Relaxed structures from a DFT study of B on C's site at the double Shockley stacking fault (6,2) on (0001) in SiC (P63mc); 4H polytype

They can include metastable forms, forms that only their symmetry keeps from distorting, and reference structures, such as a clean host or a free molecule. Many lattices were held, and may come from another functional. Learned potentials proposed many of the starting structures, and made any amorphous part.

A periodic cell with the fault and a point defect at one site (1 B, 143 C and 144 Si atoms, charge -1), relaxed in r2SCAN:
288
Lattice="9.2277 -5.3276 0 0 10.6552 0 -1.538 0.8879 30.1994" pbc="T T T"
Si 4.614 -2.665 0.007
Si 7.69 -2.665 0.008
Si 0 -0.001 0.008
Si 3.076 -0.001 0.008
Si 6.152 -0.001 0.007
Si 1.538 2.663 0.008
Si 4.614 2.663 0.008
Si 7.69 2.663 0.008
Si 0 5.327 0.008
Si 3.076 5.327 0.008
Si 6.152 5.327 0.008
Si 1.538 7.99 0.008
C 4.615 -2.665 1.889
C 7.691 -2.665 1.89
C 3.077 -0.002 1.89
C 6.153 -0.001 1.889
C 1.539 2.662 1.89
C 4.615 2.662 1.89
C 7.691 2.662 1.889
C 0.001 5.326 1.89
C 3.077 5.326 1.89
C 6.153 5.326 1.889
C 1.539 7.99 1.889
C 0.001 10.653 1.89
Si 6.152 -1.777 2.525
Si 1.539 0.886 2.526
Si 4.615 0.886 2.526
Si 7.69 0.887 2.526
Si 0.001 3.55 2.526
Si 3.077 3.55 2.526
Si 6.154 3.55 2.526
Si 1.539 6.214 2.526
Si 4.616 6.214 2.526
Si 7.691 6.214 2.526
Si 0.001 8.877 2.525
Si 3.077 8.877 2.526
C 7.691 -4.441 4.413
C 6.151 -1.777 4.411
C 1.539 0.886 4.412
C 4.614 0.886 4.413
C 7.689 0.887 4.412
C 0 3.55 4.412
C 3.077 3.55 4.412
C 6.154 3.551 4.412
C 1.539 6.213 4.413
C 4.616 6.214 4.412
C 0.001 8.876 4.411
C 3.076 8.876 4.412
Si 7.689 -2.664 5.042
Si 3.076 -0.004 5.043
Si 6.152 -0.001 5.045
Si 1.538 2.662 5.044
Si 4.616 2.663 5.043
Si 7.69 2.662 5.044
Si -0.002 5.327 5.042
Si 3.078 5.326 5.042
Si 6.153 5.326 5.045
Si 1.538 7.989 5.045
Si 4.614 7.99 5.044
Si 0.001 10.652 5.042
C 7.686 -2.663 6.918
C 3.076 -0.005 6.918
C 6.151 -0.001 6.924
C 1.538 2.663 6.92
C 4.617 2.664 6.918
C 7.69 2.663 6.924
C -0.004 5.328 6.918
C 3.079 5.328 6.918
C 6.152 5.327 6.924
C 1.538 7.99 6.924
C 4.614 7.99 6.924
C 0 10.65 6.918
Si 6.152 -3.553 7.564
Si 1.538 -0.888 7.563
Si 4.613 -0.889 7.563
Si 7.69 -0.889 7.563
Si -0.005 1.772 7.555
Si 3.081 1.772 7.555
Si 6.151 1.775 7.563
Si 1.538 4.444 7.555
Si 4.613 4.438 7.563
Si 7.69 4.439 7.563
Si -0.001 7.102 7.563
Si 3.076 7.102 7.563
C 4.615 -0.891 9.45
C -0.013 1.768 9.424
C 3.088 1.768 9.424
C 6.153 1.775 9.45
C 7.688 4.437 9.45
C 1.537 4.454 9.424
C -0.001 7.105 9.45
C 1.538 -0.887 9.451
C 7.691 -0.889 9.451
C 4.612 4.438 9.451
C 3.076 7.104 9.45
C 6.15 7.102 9.45
Si 7.694 -2.667 10.084
Si -0.001 0.004 10.084
Si 3.076 0.005 10.084
Si 6.152 -0.002 10.081
Si 1.538 2.663 10.062
Si 4.609 2.66 10.084
Si 7.689 2.663 10.083
Si 0.004 5.325 10.084
Si 3.071 5.325 10.084
Si 6.15 5.326 10.081
Si 1.537 7.992 10.081
Si 4.613 7.99 10.083
C 4.613 -2.664 11.968
C 7.659 -2.661 11.968
C 3.087 -0.028 11.968
C 6.149 0.001 11.967
B 1.537 2.664 11.97
C 4.643 2.667 11.968
C 7.689 2.663 11.968
C 6.153 5.329 11.967
C -0.019 5.352 11.968
C 3.093 5.352 11.968
C 1.537 7.988 11.967
C -0.013 10.628 11.968
Si 7.694 -4.437 12.587
Si 6.143 -1.775 12.589
Si 1.537 0.867 12.6
Si 4.608 0.891 12.586
Si 7.683 0.894 12.589
Si -0.019 3.562 12.6
Si 3.093 3.562 12.6
Si 6.159 3.553 12.589
Si 1.537 6.209 12.586
Si 4.618 6.222 12.589
Si -0.004 8.871 12.589
Si 3.078 8.871 12.589
C 7.691 -4.438 14.482
C 6.147 -1.772 14.485
C 1.537 0.867 14.508
C 4.61 0.889 14.482
C 7.684 0.89 14.485
C -0.019 3.562 14.509
C 3.093 3.562 14.509
C 6.155 3.555 14.485
C 1.537 6.213 14.482
C 4.618 6.217 14.485
C 0 8.875 14.485
C 3.074 8.874 14.485
Si 6.154 -3.549 15.103
Si 4.609 -0.886 15.103
Si 7.684 -0.885 15.114
Si 0.004 1.779 15.103
Si 3.07 1.779 15.103
Si 6.148 1.778 15.103
Si 1.537 4.434 15.103
Si 4.618 4.442 15.114
Si 7.692 4.441 15.103
Si -0.001 7.1 15.103
Si 3.076 7.1 15.103
Si 1.537 9.762 15.114
C 6.153 -3.55 16.999
C 4.611 -0.887 16.999
C 7.682 -0.884 17.009
C -0.001 1.776 17.002
C 3.076 1.776 17.002
C 6.149 1.777 16.999
C 1.537 4.441 17.002
C 4.62 4.444 17.008
C 7.691 4.441 16.999
C -0.001 7.101 16.999
C 3.075 7.101 16.999
C 1.537 9.759 17.008
Si 4.613 -2.664 17.618
Si 7.69 -2.662 17.621
Si 0.001 0 17.621
Si 3.073 0 17.621
Si 6.147 0.003 17.623
Si 1.537 2.664 17.62
Si 4.613 2.666 17.621
Si 7.689 2.664 17.618
Si -0.002 5.326 17.621
Si 3.076 5.326 17.621
Si 6.155 5.33 17.623
Si 1.537 7.987 17.623
C 4.613 -2.663 19.512
C 7.689 -2.663 19.515
C -0.001 0 19.515
C 3.075 0 19.515
C 6.149 0.002 19.516
C 1.537 2.664 19.515
C 4.613 2.665 19.515
C 7.689 2.664 19.513
C -0.001 5.328 19.515
C 3.076 5.328 19.515
C 6.153 5.33 19.516
C 1.537 7.989 19.516
Si 7.69 -4.438 20.136
Si 3.075 -1.776 20.134
Si 6.15 -1.775 20.134
Si 1.537 0.889 20.135
Si 4.612 0.889 20.136
Si 7.688 0.889 20.135
Si -0.001 3.552 20.135
Si 3.075 3.552 20.135
Si 6.151 3.553 20.134
Si 1.537 6.215 20.136
Si 4.614 6.216 20.135
Si -0.001 8.879 20.134
C 7.689 -4.438 22.027
C 3.075 -1.775 22.025
C 6.15 -1.775 22.026
C 1.537 0.889 22.026
C 4.612 0.889 22.027
C 7.688 0.889 22.026
C -0.001 3.553 22.026
C 3.075 3.553 22.026
C 6.151 3.553 22.026
C 1.537 6.216 22.027
C 4.613 6.217 22.026
C -0.001 8.88 22.026
Si 6.151 -3.551 22.654
Si 1.537 -0.887 22.653
Si 4.612 -0.887 22.653
Si 7.688 -0.887 22.653
Si -0.001 1.777 22.654
Si 3.074 1.777 22.654
Si 6.15 1.777 22.654
Si 1.537 4.44 22.654
Si 4.613 4.441 22.653
Si 7.689 4.441 22.654
Si -0.001 7.104 22.654
Si 3.075 7.104 22.654
C 6.151 -3.551 24.548
C 1.537 -0.887 24.548
C 4.613 -0.887 24.548
C 7.689 -0.887 24.548
C -0.001 1.777 24.549
C 3.075 1.777 24.549
C 6.151 1.777 24.548
C 1.537 4.44 24.548
C 4.613 4.44 24.548
C 7.689 4.44 24.548
C -0.001 7.104 24.548
C 3.075 7.104 24.548
Si 7.689 -4.439 25.171
Si 3.075 -1.775 25.171
Si 6.151 -1.775 25.171
Si 1.537 0.888 25.171
Si 4.613 0.888 25.171
Si 7.689 0.888 25.171
Si -0.001 3.552 25.171
Si 3.075 3.552 25.171
Si 6.151 3.552 25.171
Si 1.537 6.216 25.171
Si 4.613 6.216 25.171
Si -0.001 8.88 25.171
C 7.689 -4.44 27.058
C 3.076 -1.776 27.057
C 6.151 -1.776 27.057
C 1.538 0.888 27.057
C 4.613 0.888 27.057
C 7.689 0.888 27.057
C 0 3.552 27.058
C 3.075 3.552 27.057
C 6.151 3.552 27.057
C 1.538 6.216 27.057
C 4.614 6.216 27.057
C 0 8.88 27.057
Si 4.614 -2.664 27.69
Si 7.689 -2.664 27.69
Si 0 0 27.69
Si 3.076 0 27.69
Si 6.152 0 27.69
Si 1.538 2.664 27.69
Si 4.614 2.664 27.689
Si 7.689 2.664 27.69
Si 0 5.328 27.69
Si 3.076 5.328 27.69
Si 6.152 5.328 27.69
Si 1.538 7.991 27.689
C 4.614 -2.665 29.58
C 7.69 -2.665 29.58
C 0 -0.001 29.58
C 3.076 -0.001 29.58
C 6.152 -0.001 29.58
C 1.538 2.663 29.58
C 4.614 2.663 29.58
C 7.69 2.663 29.58
C 0 5.327 29.58
C 3.076 5.327 29.58
C 6.152 5.327 29.58
C 1.538 7.991 29.58

A periodic cell with the fault and a point defect at one site (1 B, 143 C and 144 Si atoms, charge -1), relaxed in r2SCAN:
288
Lattice="9.2277 -5.3276 0 0 10.6552 0 -1.538 0.8879 30.1994" pbc="T T T"
Si 7.681 -2.661 0.004
Si 0.009 0.004 -0.001
Si 3.076 -0.019 0.017
Si 6.144 0.005 -0.001
Si 9.221 0.006 0.004
Si 1.522 2.673 0.017
Si 4.63 2.673 0.017
Si 7.699 2.666 0.004
Si 3.077 5.318 -0.001
Si 6.159 5.333 0.003
Si 1.536 7.983 0.004
Si 4.616 7.982 0.004
C 7.687 -2.661 1.898
C 0.004 0.001 1.895
C 3.077 -0.021 1.923
C 6.15 0.001 1.895
C 1.521 2.674 1.923
C 4.633 2.673 1.923
C 7.695 2.667 1.898
C -0.004 5.329 1.898
C 3.077 5.324 1.895
C 6.158 5.329 1.898
C 1.541 7.986 1.898
C 4.614 7.986 1.898
Si 7.694 -4.437 2.522
Si 6.149 -1.775 2.522
Si 1.544 0.89 2.522
Si 4.61 0.89 2.522
Si 7.688 0.891 2.522
Si 3.077 3.546 2.522
Si -0.004 3.554 2.533
Si 6.158 3.554 2.533
Si 1.538 6.211 2.521
Si 4.616 6.211 2.522
Si 0.005 8.88 2.522
Si 3.077 8.873 2.533
C 7.693 -4.438 4.423
C 6.151 -1.776 4.423
C 1.539 0.888 4.425
C 4.616 0.888 4.425
C 7.69 0.89 4.423
C -0.005 3.555 4.431
C 3.077 3.552 4.425
C 6.16 3.556 4.431
C 1.539 6.213 4.422
C 4.617 6.213 4.423
C 0.004 8.879 4.423
C 3.078 8.871 4.431
Si 7.689 -2.662 5.043
Si 0.003 0.001 5.04
Si 3.078 -0.002 5.039
Si 6.151 0.001 5.04
Si 1.538 2.665 5.04
Si 4.617 2.665 5.04
Si 7.694 2.665 5.043
Si -0.001 5.329 5.043
Si 3.077 5.325 5.04
Si 6.156 5.329 5.043
Si 1.54 7.988 5.043
Si 4.615 7.988 5.043
C 4.616 -2.664 6.935
C 7.69 -2.664 6.935
C 0.001 0 6.933
C 3.077 0 6.933
C 6.153 0 6.933
C 1.539 2.664 6.934
C 4.615 2.665 6.934
C 7.692 2.664 6.935
C 0.001 5.329 6.935
C 3.077 5.328 6.934
C 6.153 5.329 6.935
C 1.538 7.991 6.935
Si 6.153 -3.551 7.562
Si 1.539 -0.888 7.56
Si 4.615 -0.888 7.56
Si 7.691 -0.887 7.56
Si 0.001 1.776 7.56
Si 3.077 1.776 7.559
Si 6.153 1.776 7.56
Si 1.539 4.44 7.56
Si 4.615 4.44 7.56
Si 7.691 4.44 7.56
Si 0.001 7.104 7.562
Si 3.077 7.104 7.56
C 6.153 -3.551 9.458
C 1.539 -0.887 9.456
C 4.615 -0.887 9.456
C 7.691 -0.887 9.457
C 0.001 1.776 9.457
C 3.077 1.777 9.456
C 6.153 1.776 9.456
C 1.539 4.441 9.457
C 4.615 4.441 9.456
C 7.69 4.44 9.457
C 0.001 7.104 9.458
C 3.077 7.104 9.457
Si 4.615 -2.663 10.078
Si 7.691 -2.663 10.078
Si 0.001 0.001 10.077
Si 3.077 0.001 10.077
Si 6.153 0.001 10.078
Si 1.539 2.665 10.078
Si 4.615 2.664 10.077
Si 7.691 2.665 10.078
Si 0.001 5.328 10.078
Si 3.077 5.329 10.078
Si 6.153 5.328 10.078
Si 1.539 7.992 10.078
C 4.615 -2.663 11.967
C 7.691 -2.663 11.967
C 0.001 0.001 11.967
C 3.077 0.001 11.966
C 6.153 0.001 11.967
C 1.539 2.664 11.967
C 4.615 2.664 11.966
C 7.691 2.665 11.967
C 0.001 5.328 11.967
C 3.077 5.328 11.967
C 6.153 5.328 11.967
C 1.539 7.992 11.967
Si 7.691 -4.439 12.592
Si 3.077 -1.775 12.592
Si 6.153 -1.775 12.592
Si 1.539 0.889 12.592
Si 4.615 0.889 12.592
Si 7.691 0.889 12.592
Si 0.001 3.553 12.592
Si 3.077 3.552 12.592
Si 6.153 3.552 12.592
Si 1.539 6.216 12.592
Si 4.615 6.216 12.592
Si 0.001 8.88 12.592
C 7.691 -4.439 14.479
C 3.077 -1.775 14.479
C 6.153 -1.775 14.479
C 1.539 0.889 14.48
C 4.615 0.889 14.479
C 7.691 0.888 14.479
C 0.001 3.552 14.48
C 3.077 3.552 14.48
C 6.152 3.552 14.479
C 1.539 6.216 14.479
C 4.614 6.216 14.479
C 0.001 8.88 14.479
Si 6.152 -3.551 15.106
Si 1.539 -0.887 15.107
Si 4.615 -0.887 15.106
Si 7.69 -0.887 15.106
Si 0.001 1.776 15.107
Si 3.077 1.776 15.107
Si 6.153 1.776 15.106
Si 1.539 4.44 15.107
Si 4.614 4.44 15.107
Si 7.69 4.44 15.106
Si 0.001 7.104 15.106
Si 3.076 7.104 15.106
C 6.152 -3.551 16.991
C 1.538 -0.887 16.992
C 4.614 -0.887 16.991
C 7.69 -0.888 16.992
C 0 1.776 16.992
C 3.076 1.776 16.992
C 6.152 1.776 16.991
C 1.538 4.44 16.992
C 4.614 4.44 16.992
C 7.69 4.44 16.991
C 0.001 7.104 16.991
C 3.076 7.104 16.991
Si 4.614 -2.663 17.62
Si 7.69 -2.663 17.621
Si 0 0 17.621
Si 3.077 0 17.621
Si 6.152 0 17.62
Si 1.538 2.664 17.621
Si 4.614 2.664 17.621
Si 7.69 2.664 17.62
Si 0 5.328 17.621
Si 3.076 5.329 17.621
Si 6.152 5.328 17.621
Si 1.538 7.992 17.621
C 4.613 -2.663 19.502
C 7.689 -2.663 19.504
C -0.001 0.001 19.504
C 3.075 0.001 19.504
C 6.151 0.001 19.503
C 1.537 2.665 19.504
C 4.613 2.665 19.504
C 7.689 2.665 19.502
C -0.001 5.329 19.504
C 3.075 5.329 19.503
C 6.151 5.328 19.503
C 1.537 7.993 19.503
Si 7.689 -4.439 20.134
Si 3.076 -1.775 20.134
Si 6.15 -1.775 20.134
Si 1.537 0.889 20.134
Si 4.614 0.889 20.134
Si 7.689 0.89 20.134
Si -0.001 3.553 20.134
Si 3.075 3.553 20.134
Si 6.152 3.552 20.134
Si 1.537 6.217 20.134
Si 4.613 6.217 20.134
Si -0.001 8.88 20.134
C 7.688 -4.439 22.015
C 3.075 -1.776 22.014
C 6.149 -1.775 22.014
C 1.537 0.888 22.014
C 4.613 0.889 22.015
C 7.688 0.89 22.014
C -0.002 3.554 22.014
C 3.075 3.553 22.014
C 6.152 3.553 22.014
C 1.537 6.217 22.015
C 4.613 6.218 22.014
C -0.002 8.879 22.014
Si 7.686 -0.885 22.65
Si 4.616 4.442 22.65
Si 1.537 9.765 22.649
Si 6.151 -3.55 22.654
Si 4.612 -0.887 22.654
Si -0.002 1.777 22.652
Si 3.075 1.777 22.651
Si 6.15 1.777 22.654
Si 1.537 4.441 22.652
Si 7.689 4.441 22.654
Si -0.002 7.104 22.654
Si 3.075 7.104 22.654
C 6.152 -3.549 24.541
C 4.611 -0.887 24.541
C 7.683 -0.884 24.531
C -0.001 1.776 24.535
C 3.075 1.777 24.534
C 6.149 1.778 24.541
C 1.537 4.441 24.535
C 4.619 4.444 24.53
C 7.691 4.441 24.541
C -0.002 7.102 24.541
C 3.076 7.102 24.541
C 1.537 9.761 24.53
Si 7.692 -4.437 25.174
Si 6.15 -1.773 25.172
Si 1.537 0.882 25.163
Si 4.61 0.89 25.174
Si 7.686 0.888 25.172
Si -0.007 3.556 25.164
Si 3.081 3.556 25.163
Si 6.152 3.555 25.172
Si 1.537 6.212 25.174
Si 4.615 6.216 25.172
Si 0.001 8.878 25.172
Si 3.073 8.878 25.172
C 1.538 0.873 27.024
C -0.013 3.559 27.025
C 3.088 3.559 27.024
C 7.693 -4.437 27.056
C 6.149 -1.773 27.053
C 4.61 0.89 27.056
C 7.686 0.889 27.053
C 6.154 3.554 27.053
C 1.538 6.211 27.056
C 4.617 6.217 27.053
C 0.001 8.876 27.053
C 3.074 8.876 27.053
Si 4.613 -2.663 27.691
Si 7.694 -2.657 27.692
Si 0.008 0.001 27.692
Si 3.067 0.001 27.692
Si 6.148 0.002 27.691
Si 1.538 2.664 27.667
Si 4.609 2.671 27.692
Si 7.69 2.664 27.691
Si -0.004 5.321 27.692
Si 3.079 5.321 27.692
Si 6.155 5.33 27.691
Si 1.538 7.987 27.691
C 4.614 -2.664 29.583
C 7.661 -2.658 29.583
C 3.086 -0.029 29.583
C 6.148 0.002 29.583
B 1.538 2.664 29.585
C 4.643 2.67 29.583
C 7.69 2.663 29.583
C -0.02 5.35 29.583
C 3.096 5.349 29.583
C 6.157 5.33 29.583
C 1.538 7.986 29.583
C -0.009 10.627 29.583

A periodic cell with the fault and a point defect at one site (1 B, 143 C and 144 Si atoms, charge -1), relaxed in r2SCAN:
288
Lattice="9.2277 -5.3276 0 0 10.6552 0 -1.538 0.8879 30.1994" pbc="T T T"
Si 4.614 -2.663 0.011
Si 7.694 -2.666 0.013
Si 0 0.006 0.014
Si 3.077 0.006 0.013
Si 6.153 0 0.011
Si 4.61 2.661 0.014
Si 7.69 2.665 0.011
Si 0.005 5.327 0.014
Si 3.071 5.327 0.014
Si 6.151 5.327 0.011
Si 1.538 7.993 0.011
C 4.615 -2.663 1.895
C 7.661 -2.661 1.897
C 3.089 -0.027 1.897
C 6.15 0.002 1.897
B 1.538 2.664 1.9
C 4.644 2.667 1.897
C 7.691 2.664 1.895
C 6.155 5.329 1.897
C -0.016 5.353 1.897
C 3.094 5.352 1.897
C 1.539 7.989 1.897
C -0.011 10.628 1.897
Si 7.696 -4.436 2.522
Si 6.144 -1.775 2.523
Si 1.539 0.867 2.532
Si 4.609 0.892 2.523
Si 7.686 0.896 2.523
Si -0.018 3.563 2.531
Si 3.095 3.563 2.532
Si 6.161 3.552 2.523
Si 1.539 6.209 2.523
Si 4.62 6.223 2.523
Si -0.003 8.872 2.522
Si 3.081 8.872 2.523
C 7.694 -4.438 4.423
C 6.148 -1.774 4.423
C 1.538 0.868 4.444
C 4.611 0.89 4.423
C 7.687 0.891 4.422
C -0.018 3.562 4.443
C 3.094 3.562 4.444
C 6.157 3.553 4.423
C 1.539 6.212 4.424
C 4.618 6.219 4.422
C 0 8.875 4.422
C 3.077 8.875 4.422
Si 4.614 -2.664 5.042
Si 7.688 -2.659 5.045
Si 3.074 -0.003 5.045
Si 6.149 0.002 5.039
Si 1.538 2.664 5.019
Si 4.616 2.668 5.045
Si 7.691 2.664 5.042
Si -0.004 5.327 5.045
Si 3.081 5.327 5.045
Si 6.155 5.33 5.039
Si 1.539 7.988 5.039
Si 0.003 10.652 5.045
C 4.614 -2.664 6.936
C 7.686 -2.666 6.939
C 3.08 -0.002 6.939
C 6.153 0 6.934
C 1.538 2.664 6.928
C 4.618 2.662 6.938
C 7.69 2.664 6.936
C 0 5.332 6.938
C 3.077 5.332 6.938
C 6.152 5.328 6.934
C 1.538 7.992 6.934
C -0.003 10.653 6.939
Si 1.538 -0.887 7.559
Si 4.616 -0.888 7.561
Si 7.69 -0.888 7.559
Si 0.001 1.777 7.556
Si 3.075 1.777 7.556
Si 6.153 1.775 7.561
Si 1.538 4.438 7.556
Si 4.614 4.44 7.559
Si 7.689 4.439 7.561
Si 0.001 7.105 7.561
Si 3.076 7.105 7.561
Si 6.151 7.103 7.561
C 1.538 -0.888 9.458
C 4.615 -0.888 9.459
C 7.69 -0.888 9.458
C 0 1.776 9.456
C 3.076 1.776 9.456
C 6.153 1.775 9.459
C 1.538 4.44 9.456
C 4.614 4.44 9.458
C 7.689 4.439 9.459
C 0 7.105 9.459
C 3.076 7.105 9.459
C 6.151 7.103 9.459
Si 4.614 -2.664 10.078
Si 7.69 -2.664 10.076
Si 0 0 10.076
Si 3.076 0 10.076
Si 6.153 0 10.078
Si 1.538 2.664 10.075
Si 4.614 2.663 10.076
Si 7.69 2.664 10.078
Si 0.001 5.328 10.076
Si 3.076 5.328 10.076
Si 6.151 5.327 10.078
Si 1.538 7.992 10.078
C 4.614 -2.664 11.969
C 7.69 -2.664 11.967
C 0 0 11.968
C 3.076 0 11.968
C 6.153 0 11.969
C 1.538 2.664 11.967
C 4.614 2.664 11.968
C 7.69 2.663 11.969
C 0.001 5.327 11.967
C 3.076 5.327 11.967
C 6.152 5.327 11.969
C 1.539 7.991 11.969
Si 7.69 -4.44 12.591
Si 3.077 -1.776 12.592
Si 6.153 -1.776 12.592
Si 1.538 0.888 12.591
Si 4.614 0.888 12.591
Si 7.691 0.888 12.592
Si 0.001 3.551 12.591
Si 3.076 3.551 12.591
Si 6.152 3.551 12.592
Si 1.538 6.215 12.591
Si 4.614 6.215 12.592
Si 0.001 8.879 12.592
C 7.69 -4.44 14.481
C 3.077 -1.776 14.481
C 6.153 -1.776 14.481
C 1.539 0.887 14.481
C 4.614 0.888 14.481
C 7.69 0.888 14.481
C 0.001 3.551 14.481
C 3.077 3.551 14.48
C 6.152 3.551 14.481
C 1.539 6.215 14.481
C 4.615 6.215 14.481
C 0.001 8.879 14.481
Si 6.153 -3.552 15.106
Si 1.539 -0.888 15.106
Si 4.615 -0.888 15.106
Si 7.69 -0.888 15.106
Si 0.001 1.776 15.106
Si 3.076 1.776 15.106
Si 6.152 1.775 15.106
Si 1.539 4.439 15.106
Si 4.614 4.439 15.106
Si 7.69 4.439 15.106
Si 0.001 7.103 15.106
Si 3.076 7.103 15.106
C 6.152 -3.552 16.993
C 1.538 -0.888 16.993
C 4.614 -0.888 16.993
C 7.69 -0.888 16.993
C 0.001 1.776 16.993
C 3.076 1.776 16.993
C 6.152 1.776 16.993
C 1.539 4.439 16.993
C 4.614 4.44 16.994
C 7.69 4.44 16.994
C 0.001 7.103 16.993
C 3.077 7.103 16.993
Si 4.614 -2.664 17.62
Si 7.69 -2.664 17.62
Si 0.001 0 17.62
Si 3.076 0 17.62
Si 6.152 0 17.62
Si 1.539 2.664 17.62
Si 4.614 2.664 17.62
Si 7.69 2.664 17.62
Si 0.001 5.328 17.62
Si 3.076 5.327 17.62
Si 6.152 5.328 17.62
Si 1.539 7.991 17.62
C 4.613 -2.663 19.505
C 7.689 -2.663 19.505
C 0 0.001 19.505
C 3.075 0.001 19.505
C 6.151 0.001 19.505
C 1.538 2.665 19.505
C 4.614 2.665 19.505
C 7.689 2.665 19.505
C 0 5.329 19.505
C 3.076 5.328 19.506
C 6.152 5.329 19.505
C 1.538 7.992 19.505
Si 7.689 -4.439 20.134
Si 3.075 -1.775 20.134
Si 6.151 -1.775 20.134
Si 1.538 0.889 20.134
Si 4.613 0.889 20.134
Si 7.689 0.889 20.134
Si 0 3.553 20.134
Si 3.076 3.553 20.134
Si 6.151 3.553 20.134
Si 1.537 6.216 20.134
Si 4.613 6.216 20.134
Si -0.001 8.88 20.134
C 7.689 -4.439 22.017
C 3.075 -1.775 22.016
C 6.151 -1.774 22.017
C 1.537 0.889 22.017
C 4.613 0.89 22.016
C 7.688 0.889 22.016
C -0.001 3.553 22.016
C 3.075 3.553 22.017
C 6.151 3.553 22.016
C 1.537 6.217 22.017
C 4.613 6.217 22.016
C -0.001 8.88 22.016
Si 6.151 -3.55 22.653
Si 1.537 -0.888 22.652
Si 4.612 -0.886 22.652
Si 7.689 -0.887 22.652
Si -0.001 1.777 22.652
Si 3.075 1.777 22.653
Si 6.15 1.777 22.652
Si 1.537 4.441 22.652
Si 4.614 4.442 22.652
Si 7.689 4.44 22.652
Si -0.001 7.105 22.653
Si 3.076 7.105 22.652
C 6.152 -3.55 24.54
C 1.537 -0.889 24.539
C 4.612 -0.886 24.539
C 7.689 -0.887 24.539
C 0 1.776 24.539
C 3.075 1.777 24.54
C 6.15 1.778 24.539
C 1.538 4.441 24.539
C 4.615 4.442 24.539
C 7.69 4.439 24.539
C -0.001 7.104 24.54
C 3.077 7.105 24.539
Si 7.69 -4.441 25.17
Si 3.076 -1.775 25.172
Si 6.15 -1.773 25.17
Si 1.537 0.887 25.17
Si 4.613 0.889 25.172
Si 7.688 0.889 25.17
Si 0 3.553 25.171
Si 3.077 3.554 25.17
Si 6.152 3.553 25.172
Si 1.539 6.217 25.17
Si 4.614 6.217 25.172
Si 0 8.879 25.172
C 6.149 -1.773 27.046
C 1.538 0.885 27.046
C 7.687 0.891 27.046
C 0 3.552 27.048
C 3.079 3.554 27.047
C 1.541 6.218 27.046
C 7.69 6.212 27.046
C 3.076 -1.775 27.052
C 4.614 0.889 27.052
C 6.152 3.552 27.052
C 4.614 6.217 27.053
C 0 8.88 27.053
Si 4.614 -2.663 27.692
Si 7.685 -2.666 27.684
Si 0 0.002 27.692
Si 3.076 0.001 27.692
Si 6.153 0 27.692
Si 1.543 2.662 27.684
Si 4.614 2.665 27.692
Si 7.69 2.664 27.692
Si 0 5.334 27.684
Si 3.075 5.328 27.692
Si 6.152 5.328 27.692
Si 1.538 7.992 27.692
C 4.612 -2.664 29.579
C 7.677 -2.67 29.554
C 0.001 0.002 29.581
C 3.078 -0.001 29.579
C 6.153 0 29.58
C 1.551 2.657 29.554
C 4.616 2.664 29.579
C 7.69 2.666 29.579
C 0 5.343 29.554
C 3.075 5.328 29.58
C 6.151 5.327 29.579
C 1.539 7.994 29.579
Si 0 3.552 30.192
